Relaxed structures: Pmc21 InGaN2(010) [wurtzite (10-10)] on Cmc21 Ge2ON2(110)

3 cells of InGaN2(010) on 2 of Ge2ON2(110), with [001] along [1-10]; the film is strained by +1.9% and +0.3% in the plane and −0.8% along its normal. The learned potential PET-MAD placed the film on the substrate, for up to three pairs of terminations. DFT then relaxed up to 6 Å on each side of the interface, with the rest of the substrate held and the rest of the film rigid, and the same atoms of each slab alone.

The interface (24 Ga, 32 Ge, 24 In, 80 N and 16 O atoms), relaxed in r2SCAN+rVV10:
176
Lattice="0 5.4668 0 -10.2182 0 0 0 0 53.76" pbc="T T F"
N -9.483 2.428 6.551
N -4.374 2.428 6.551
Ge -7.857 2.766 6.977
Ge -2.747 2.766 6.977
O -7.139 4.341 6.987
O -2.03 4.341 6.987
N -6.865 1.556 7.825
N -1.756 1.556 7.825
Ge -10.17 1.735 8.056
Ge -5.061 1.735 8.056
Ge -7.645 5.447 8.302
Ge -2.536 5.447 8.302
N -9.438 0.107 8.559
N -4.329 0.107 8.559
O -9.842 2.779 9.472
O -4.733 2.779 9.472
Ge -10.2 4.463 9.809
Ge -5.09 4.463 9.809
N -6.885 4.806 9.828
N -1.776 4.806 9.828
N -9.441 4.809 11.438
N -4.332 4.809 11.438
Ge -7.648 5.132 11.464
Ge -2.538 5.132 11.464
O -7.202 1.32 11.87
O -2.093 1.32 11.87
N -6.886 4.025 12.709
N -1.777 4.025 12.709
Ge -10.202 4.192 12.985
Ge -5.093 4.192 12.985
Ge -7.648 2.423 13.168
Ge -2.538 2.423 13.168
N -9.441 2.591 13.445
N -4.332 2.591 13.445
O -9.757 5.295 14.284
O -4.647 5.295 14.284
Ge -10.202 1.484 14.689
Ge -5.093 1.484 14.689
N -6.886 1.806 14.715
N -1.777 1.806 14.715
N -9.441 1.789 16.327
N -4.332 1.789 16.327
Ge -7.648 2.111 16.353
Ge -2.538 2.111 16.353
O -7.202 3.766 16.759
O -2.093 3.766 16.759
N -6.886 1.004 17.597
N -1.777 1.004 17.597
Ge -10.202 1.171 17.874
Ge -5.093 1.171 17.874
Ge -7.648 4.87 18.057
Ge -2.538 4.87 18.057
N -9.441 5.037 18.334
N -4.332 5.037 18.334
O -9.757 2.275 19.173
O -4.647 2.275 19.173
Ge -10.202 3.93 19.578
Ge -5.093 3.93 19.578
N -6.887 4.21 19.579
N -1.768 4.303 19.607
N -9.436 4.199 21.231
N -4.33 4.201 21.233
Ge -7.635 4.517 21.218
Ge -2.539 4.563 21.245
O -7.221 0.725 21.521
O -2.072 0.682 21.834
N -6.85 3.396 22.436
N -1.799 3.41 22.405
Ge -5.062 3.44 22.721
Ge -0.022 3.515 22.733
Ge -7.607 1.78 22.887
Ge -2.441 1.841 23.113
N -9.373 1.98 23.208
N -4.264 1.907 23.398
O -4.735 4.503 24.139
O -9.939 4.621 24.133
N -6.961 1.224 24.442
Ge -5.258 0.771 24.487
Ge -10.079 0.958 24.564
N -1.446 1.89 24.614
In -2.012 3.531 26.096
N -9.162 0.595 26.179
In -9.01 3.9 26.184
N -5.316 0.469 26.319
In -5.377 3.775 26.258
N -2.069 0.095 26.61
Ga -7.248 1.135 26.748
N -7.228 3.08 27.01
Ga -3.655 0.908 27.214
N -3.739 2.87 27.203
Ga -0.519 0.962 27.303
N -0.334 2.921 27.277
N -7.235 0.306 28.642
Ga -7.213 3.822 28.892
N -3.834 0.218 29.013
Ga -3.762 3.75 28.977
Ga -0.387 3.767 29.014
N -0.349 0.232 29.058
N -8.856 3.228 29.831
N -5.533 3.22 29.793
In -5.577 1.033 29.868
In -8.828 1.054 29.904
N -2.086 3.179 29.857
In -2.109 1.012 29.958
In -8.905 3.77 31.931
In -5.499 3.77 31.931
In -2.093 3.77 31.931
N -8.905 0.482 32.002
N -5.498 0.482 32.002
N -2.092 0.482 32.002
Ga -7.202 1.044 32.886
Ga -3.796 1.044 32.886
Ga -0.39 1.044 32.886
N -7.202 2.995 32.972
N -3.796 2.995 32.972
N -0.39 2.995 32.972
N -7.202 0.261 34.666
N -3.796 0.261 34.666
N -0.39 0.261 34.666
Ga -7.202 3.777 34.753
Ga -3.796 3.777 34.753
Ga -0.39 3.777 34.753
N -8.905 3.216 35.636
N -5.499 3.216 35.636
N -2.093 3.216 35.636
In -8.905 1.036 35.708
In -5.499 1.036 35.708
In -2.093 1.036 35.708
In -8.905 3.77 37.73
In -5.499 3.77 37.73
In -2.093 3.77 37.73
N -8.905 0.482 37.802
N -5.498 0.482 37.802
N -2.092 0.482 37.802
Ga -7.202 1.044 38.686
Ga -3.796 1.044 38.686
Ga -0.39 1.044 38.686
N -7.202 2.995 38.772
N -3.796 2.995 38.772
N -0.39 2.995 38.772
N -7.202 0.261 40.466
N -3.796 0.261 40.466
N -0.39 0.261 40.466
Ga -7.202 3.777 40.552
Ga -3.796 3.777 40.552
Ga -0.39 3.777 40.552
N -8.905 3.216 41.435
N -5.499 3.216 41.435
N -2.093 3.216 41.435
In -8.905 1.036 41.508
In -5.499 1.036 41.508
In -2.093 1.036 41.508
In -8.904 3.753 43.541
In -5.498 3.753 43.541
In -2.092 3.753 43.541
N -8.905 0.47 43.595
N -5.498 0.47 43.595
N -2.092 0.47 43.595
Ga -7.202 1.051 44.419
Ga -3.796 1.051 44.419
Ga -0.39 1.051 44.419
N -7.202 2.989 44.572
N -3.796 2.989 44.572
N -0.39 2.989 44.572
N -7.203 0.257 46.248
N -3.797 0.257 46.248
N -0.391 0.257 46.248
Ga -7.2 3.775 46.431
Ga -3.794 3.775 46.431
Ga -0.388 3.775 46.431
In -8.905 1.229 47.021
In -5.499 1.229 47.021
In -2.093 1.229 47.021
N -8.904 3.264 47.23
N -5.498 3.264 47.23
N -2.092 3.264 47.23

The strained slab of Pmc21 InGaN2(010) [wurtzite (10-10)] alone (24 Ga, 24 In and 48 N atoms), relaxed in r2SCAN+rVV10:
96
Lattice="0 5.4668 0 -10.2182 0 0 0 0 34.56" pbc="T T F"
N -8.904 0.541 6.788
N -5.498 0.541 6.788
N -2.092 0.541 6.788
In -8.904 3.96 6.942
In -5.498 3.96 6.942
In -2.092 3.96 6.942
Ga -7.201 1.055 7.569
Ga -3.795 1.055 7.569
Ga -0.389 1.055 7.569
N -7.201 3.007 7.744
N -3.795 3.007 7.745
N -0.389 3.007 7.744
N -7.201 0.279 9.432
N -3.795 0.28 9.432
N -0.389 0.279 9.431
Ga -7.201 3.808 9.566
Ga -3.795 3.808 9.566
Ga -0.389 3.808 9.566
N -8.904 3.224 10.4
N -5.498 3.224 10.4
N -2.092 3.224 10.4
In -8.904 1.041 10.454
In -5.498 1.041 10.454
In -2.092 1.041 10.454
In -8.906 3.792 12.491
In -5.5 3.792 12.491
In -2.094 3.792 12.491
N -8.905 0.504 12.563
N -5.499 0.504 12.563
N -2.093 0.504 12.563
Ga -7.203 1.065 13.446
Ga -3.796 1.065 13.446
Ga -0.39 1.065 13.446
N -7.203 3.017 13.533
N -3.797 3.017 13.533
N -0.391 3.017 13.533
N -7.203 0.283 15.226
N -3.797 0.283 15.226
N -0.391 0.283 15.226
Ga -7.203 3.799 15.313
Ga -3.797 3.799 15.313
Ga -0.391 3.799 15.313
N -8.906 3.237 16.196
N -5.5 3.237 16.196
N -2.093 3.237 16.196
In -8.906 1.058 16.268
In -5.5 1.058 16.268
In -2.093 1.058 16.268
In -8.906 3.792 18.291
In -5.5 3.792 18.291
In -2.094 3.792 18.291
N -8.905 0.504 18.363
N -5.499 0.504 18.363
N -2.093 0.504 18.363
Ga -7.203 1.065 19.246
Ga -3.796 1.065 19.246
Ga -0.39 1.065 19.246
N -7.203 3.017 19.332
N -3.797 3.017 19.332
N -0.391 3.017 19.332
N -7.203 0.283 21.026
N -3.797 0.283 21.026
N -0.391 0.283 21.026
Ga -7.203 3.799 21.113
Ga -3.797 3.799 21.113
Ga -0.391 3.799 21.113
N -8.906 3.237 21.996
N -5.5 3.237 21.996
N -2.093 3.237 21.996
In -8.906 1.058 22.068
In -5.5 1.058 22.068
In -2.093 1.058 22.068
In -8.905 3.775 24.101
In -5.499 3.775 24.101
In -2.093 3.775 24.101
N -8.905 0.492 24.155
N -5.499 0.492 24.155
N -2.093 0.492 24.155
Ga -7.203 1.073 24.979
Ga -3.797 1.073 24.979
Ga -0.391 1.073 24.979
N -7.203 3.011 25.133
N -3.797 3.011 25.133
N -0.391 3.011 25.133
N -7.204 0.279 26.808
N -3.797 0.279 26.808
N -0.391 0.279 26.808
Ga -7.201 3.797 26.991
Ga -3.795 3.797 26.991
Ga -0.389 3.797 26.991
In -8.906 1.251 27.582
In -5.5 1.251 27.582
In -2.094 1.251 27.582
N -8.905 3.286 27.79
N -5.499 3.286 27.79
N -2.093 3.286 27.79

The interface (24 Ga, 32 Ge, 24 In, 80 N and 16 O atoms), relaxed in r2SCAN+rVV10:
176
Lattice="0 5.4668 0 -10.2182 0 0 0 0 56" pbc="T T F"
N -9.483 2.428 7.55
N -4.374 2.428 7.55
Ge -7.857 2.766 7.977
Ge -2.747 2.766 7.977
O -7.139 4.341 7.987
O -2.03 4.341 7.987
N -6.865 1.556 8.824
N -1.756 1.556 8.824
Ge -10.17 1.735 9.055
Ge -5.061 1.735 9.055
Ge -7.645 5.447 9.301
Ge -2.536 5.447 9.301
N -9.438 0.107 9.558
N -4.329 0.107 9.558
O -9.842 2.779 10.472
O -4.733 2.779 10.472
Ge -10.2 4.463 10.809
Ge -5.09 4.463 10.809
N -6.885 4.806 10.828
N -1.776 4.806 10.828
N -9.441 4.809 12.438
N -4.332 4.809 12.438
Ge -7.648 5.132 12.464
Ge -2.538 5.132 12.464
O -7.202 1.32 12.869
O -2.093 1.32 12.869
N -6.886 4.025 13.708
N -1.777 4.025 13.708
Ge -10.202 4.192 13.985
Ge -5.093 4.192 13.985
Ge -7.648 2.423 14.168
Ge -2.538 2.423 14.168
N -9.441 2.591 14.445
N -4.332 2.591 14.445
O -9.757 5.295 15.283
O -4.647 5.295 15.283
Ge -10.202 1.484 15.689
Ge -5.093 1.484 15.689
N -6.886 1.806 15.715
N -1.777 1.806 15.715
N -9.441 1.789 17.327
N -4.332 1.789 17.327
Ge -7.648 2.111 17.353
Ge -2.538 2.111 17.353
O -7.202 3.766 17.758
O -2.093 3.766 17.758
N -6.886 1.004 18.597
N -1.777 1.004 18.597
Ge -10.202 1.171 18.874
Ge -5.093 1.171 18.874
Ge -7.648 4.87 19.057
Ge -2.538 4.87 19.057
N -9.441 5.037 19.334
N -4.332 5.037 19.334
O -9.757 2.275 20.172
O -4.647 2.275 20.172
Ge -10.202 3.93 20.578
Ge -5.093 3.93 20.578
N -6.889 4.175 20.56
N -1.778 4.281 20.615
N -4.338 4.248 22.243
N -9.444 4.254 22.209
Ge -7.639 4.559 22.18
O -7.354 0.822 22.264
Ge -2.537 4.581 22.256
O -2.049 0.724 22.77
N -6.871 3.413 23.4
N -1.802 3.476 23.495
Ge -7.663 1.774 23.727
Ge -5.09 3.47 23.72
Ge -0.001 3.643 23.737
Ge -2.457 1.854 24.063
N -9.423 2.056 24.117
N -4.292 1.895 24.253
N -7.056 0.869 25.117
O -9.854 4.715 25.124
O -4.806 4.448 25.236
Ge -5.318 0.745 25.296
Ge -10.055 0.997 25.453
N -1.584 1.599 25.642
N -9.135 1.225 27.069
N -5.246 1.206 27.099
Ga -5.319 3.141 27.146
Ga -1.936 2.813 27.191
Ga -8.862 3.103 27.279
In -7.204 0.411 27.729
N -7.101 3.677 27.782
N -3.659 3.688 27.863
N -0.288 3.703 27.956
In -3.664 0.3 28.225
In -0.389 0.284 28.364
N -2.029 1.525 28.487
N -7.16 0.768 29.982
In -3.651 2.881 30.03
In -7.117 2.949 30.065
In -0.373 2.895 30.106
N -3.842 0.742 30.321
N -0.236 0.764 30.408
Ga -5.497 0.186 31.046
Ga -8.771 0.19 31.066
Ga -2.056 0.22 31.075
N -8.818 3.701 31.096
N -5.421 3.693 31.084
N -2.034 3.739 31.131
N -8.84 0.991 32.828
N -5.434 0.991 32.828
N -2.027 0.991 32.828
Ga -8.84 2.942 32.914
Ga -5.434 2.942 32.914
Ga -2.028 2.942 32.914
N -7.136 3.503 33.797
N -3.731 3.503 33.797
N -0.324 3.503 33.797
In -7.136 0.216 33.869
In -3.731 0.216 33.869
In -0.324 0.216 33.869
In -7.137 2.949 35.892
In -3.731 2.949 35.892
In -0.325 2.949 35.892
N -7.136 0.77 35.964
N -3.73 0.77 35.964
N -0.324 0.77 35.964
Ga -8.84 0.208 36.847
Ga -5.434 0.208 36.847
Ga -2.027 0.208 36.847
N -8.84 3.724 36.933
N -5.434 3.724 36.933
N -2.028 3.724 36.933
N -8.84 0.991 38.627
N -5.434 0.991 38.627
N -2.027 0.991 38.627
Ga -8.84 2.942 38.714
Ga -5.434 2.942 38.714
Ga -2.028 2.942 38.714
N -7.136 3.503 39.597
N -3.731 3.503 39.597
N -0.324 3.503 39.597
In -7.136 0.216 39.669
In -3.731 0.216 39.669
In -0.324 0.216 39.669
In -7.137 2.949 41.691
In -3.731 2.949 41.691
In -0.325 2.949 41.691
N -7.136 0.77 41.763
N -3.73 0.77 41.763
N -0.324 0.77 41.763
Ga -8.84 0.208 42.647
Ga -5.434 0.208 42.647
Ga -2.027 0.208 42.647
N -8.84 3.724 42.733
N -5.434 3.724 42.733
N -2.028 3.724 42.733
N -8.841 0.996 44.429
N -5.436 0.996 44.429
N -2.029 0.996 44.429
Ga -8.84 2.954 44.526
Ga -5.434 2.954 44.526
Ga -2.028 2.954 44.526
In -7.138 0.188 45.417
In -3.732 0.188 45.417
In -0.326 0.188 45.417
N -7.137 3.489 45.397
N -3.731 3.489 45.397
N -0.325 3.489 45.397
N -7.138 0.819 47.577
N -3.732 0.819 47.577
N -0.326 0.819 47.577
In -7.136 2.975 47.565
In -3.73 2.975 47.565
In -0.324 2.975 47.565
Ga -8.841 0.058 48.124
Ga -5.435 0.058 48.124
Ga -2.029 0.058 48.124
N -8.84 3.75 48.456
N -5.434 3.75 48.456
N -2.028 3.75 48.456

The strained slab of Pmc21 InGaN2(010) [wurtzite (10-10)] alone (24 Ga, 24 In and 48 N atoms), relaxed in r2SCAN+rVV10:
96
Lattice="0 5.4668 0 -10.2182 0 0 0 0 34.56" pbc="T T F"
N -8.839 1.008 6.597
N -5.433 1.008 6.597
N -2.027 1.008 6.597
Ga -8.839 2.779 6.944
Ga -5.434 2.779 6.944
Ga -2.027 2.779 6.944
In -7.136 0.231 7.489
In -3.73 0.231 7.489
In -0.324 0.231 7.489
N -7.136 3.545 7.494
N -3.73 3.544 7.494
N -0.324 3.545 7.494
In -7.136 2.924 9.646
In -3.73 2.924 9.646
In -0.324 2.924 9.646
N -7.136 0.761 9.667
N -3.73 0.76 9.667
N -0.324 0.76 9.667
Ga -8.839 0.221 10.533
Ga -5.433 0.221 10.533
Ga -2.027 0.221 10.533
N -8.839 3.73 10.633
N -5.434 3.73 10.633
N -2.027 3.73 10.634
N -8.839 0.991 12.327
N -5.433 0.991 12.327
N -2.027 0.991 12.327
Ga -8.839 2.942 12.413
Ga -5.433 2.942 12.413
Ga -2.027 2.942 12.413
N -7.136 3.504 13.297
N -3.73 3.504 13.297
N -0.324 3.504 13.297
In -7.136 0.216 13.369
In -3.73 0.216 13.369
In -0.324 0.216 13.369
In -7.136 2.949 15.391
In -3.73 2.949 15.391
In -0.324 2.949 15.391
N -7.136 0.77 15.463
N -3.73 0.77 15.463
N -0.324 0.77 15.463
Ga -8.839 0.209 16.346
Ga -5.433 0.209 16.346
Ga -2.027 0.209 16.346
N -8.839 3.725 16.433
N -5.433 3.725 16.433
N -2.027 3.725 16.433
N -8.839 0.991 18.127
N -5.433 0.991 18.127
N -2.027 0.991 18.127
Ga -8.839 2.942 18.213
Ga -5.433 2.942 18.213
Ga -2.027 2.942 18.213
N -7.136 3.504 19.096
N -3.73 3.504 19.096
N -0.324 3.504 19.096
In -7.136 0.216 19.169
In -3.73 0.216 19.169
In -0.324 0.216 19.169
In -7.136 2.949 21.191
In -3.73 2.949 21.191
In -0.324 2.949 21.191
N -7.136 0.77 21.263
N -3.73 0.77 21.263
N -0.324 0.77 21.263
Ga -8.839 0.209 22.146
Ga -5.433 0.209 22.146
Ga -2.027 0.209 22.146
N -8.839 3.725 22.233
N -5.433 3.725 22.233
N -2.027 3.725 22.233
N -8.841 0.996 23.929
N -5.435 0.996 23.929
N -2.029 0.996 23.929
Ga -8.839 2.954 24.025
Ga -5.433 2.954 24.025
Ga -2.027 2.954 24.025
In -7.138 0.188 24.917
In -3.732 0.188 24.917
In -0.326 0.188 24.917
N -7.136 3.489 24.896
N -3.73 3.489 24.896
N -0.324 3.489 24.896
N -7.137 0.819 27.077
N -3.731 0.819 27.077
N -0.325 0.819 27.077
In -7.135 2.976 27.064
In -3.729 2.976 27.064
In -0.323 2.976 27.064
Ga -8.84 0.059 27.624
Ga -5.434 0.059 27.624
Ga -2.028 0.059 27.624
N -8.839 3.75 27.955
N -5.433 3.75 27.955
N -2.027 3.75 27.955
